Relaxed structures from a DFT study of a free-standing (11-20) film of 10 cation layers cut from wurtzite (P63mc) AlN; at +2% biaxial strain, bare

They can include metastable forms, forms that only their symmetry keeps from distorting, and reference structures, such as a clean host or a free molecule. Many lattices were held, and may come from another functional. Learned potentials proposed many of the starting structures, and made any amorphous part.

A bulk crystal (AlN), relaxed in r2SCAN+rVV10 with the lattice of the film's plane held:
{"group": "Cmc2_1", "cell": {"a": 3.069, "b": 5.48, "c": 5.069}, "sites": [["Al", "4a", 0, 0.3341, 0.0005], ["N", "4a", 0, 0.336, 0.3795]]}

A film (20 Al and 20 N atoms), relaxed in r2SCAN+rVV10:
40
Lattice="5.0689 0 0 0 5.4797 0 0 0 27.7" pbc="T T F"
N 1.834 1.85 6.981
N 4.368 3.617 6.98
Al 0.062 1.999 7.148
Al 2.596 3.468 7.148
Al 2.488 0.89 8.424
Al 5.023 4.577 8.424
N 4.409 0.892 8.463
N 1.874 4.574 8.463
N 1.89 1.825 10.011
Al 5.034 1.828 10.026
Al 2.499 3.638 10.026
N 4.424 3.641 10.011
Al 2.499 0.902 11.544
N 4.42 0.892 11.549
N 1.886 4.574 11.55
Al 5.034 4.564 11.544
N 1.887 1.833 13.082
Al 5.035 1.825 13.084
Al 2.5 3.641 13.084
N 4.421 3.633 13.082
Al 2.5 0.901 14.616
N 4.421 0.893 14.617
N 1.886 4.573 14.617
Al 5.034 4.565 14.616
N 1.885 1.834 16.151
Al 5.033 1.824 16.156
Al 2.498 3.642 16.156
N 4.419 3.632 16.15
Al 2.498 0.898 17.674
N 4.423 0.902 17.689
N 1.889 4.565 17.689
Al 5.033 4.568 17.674
N 1.873 1.835 19.237
N 4.408 3.631 19.237
Al 5.022 1.837 19.276
Al 2.487 3.63 19.276
Al 2.595 0.728 20.552
Al 0.061 4.738 20.552
N 4.368 0.876 20.72
N 1.833 4.59 20.72

A film (20 Al and 20 N atoms), relaxed in r2SCAN+rVV10:
40
Lattice="5.0689 0 0 0 5.4797 0 0 0 27.7" pbc="T T F"
N 1.868 1.854 6.984
N 4.402 3.621 6.984
Al 0.096 2.003 7.152
Al 2.63 3.472 7.152
Al 2.522 0.894 8.429
Al 5.056 4.581 8.429
N 4.442 0.896 8.467
N 1.908 4.579 8.467
N 1.925 1.829 10.015
Al 5.068 1.832 10.031
Al 2.534 3.643 10.031
N 4.459 3.646 10.015
Al 2.536 0.906 11.548
Al 0.001 4.569 11.548
N 4.457 0.896 11.554
N 1.922 4.578 11.554
Al 0.003 1.829 13.089
N 1.924 1.838 13.087
Al 2.538 3.646 13.089
N 4.459 3.637 13.087
Al 2.539 0.906 14.619
N 4.46 0.897 14.623
Al 0.004 4.569 14.619
N 1.926 4.577 14.623
Al 0.008 1.829 16.165
N 1.92 1.843 16.156
Al 2.542 3.645 16.165
N 4.455 3.631 16.156
Al 2.552 0.879 17.646
Al 0.017 4.595 17.646
N 4.459 0.885 17.666
N 1.925 4.59 17.666
N 2.451 1.863 19.282
Al 4.36 1.864 19.325
Al 1.825 3.61 19.325
N 4.985 3.612 19.282
Al 1.714 0.725 20.525
Al 4.249 4.75 20.525
N 5.025 0.871 20.716
N 2.491 4.604 20.716
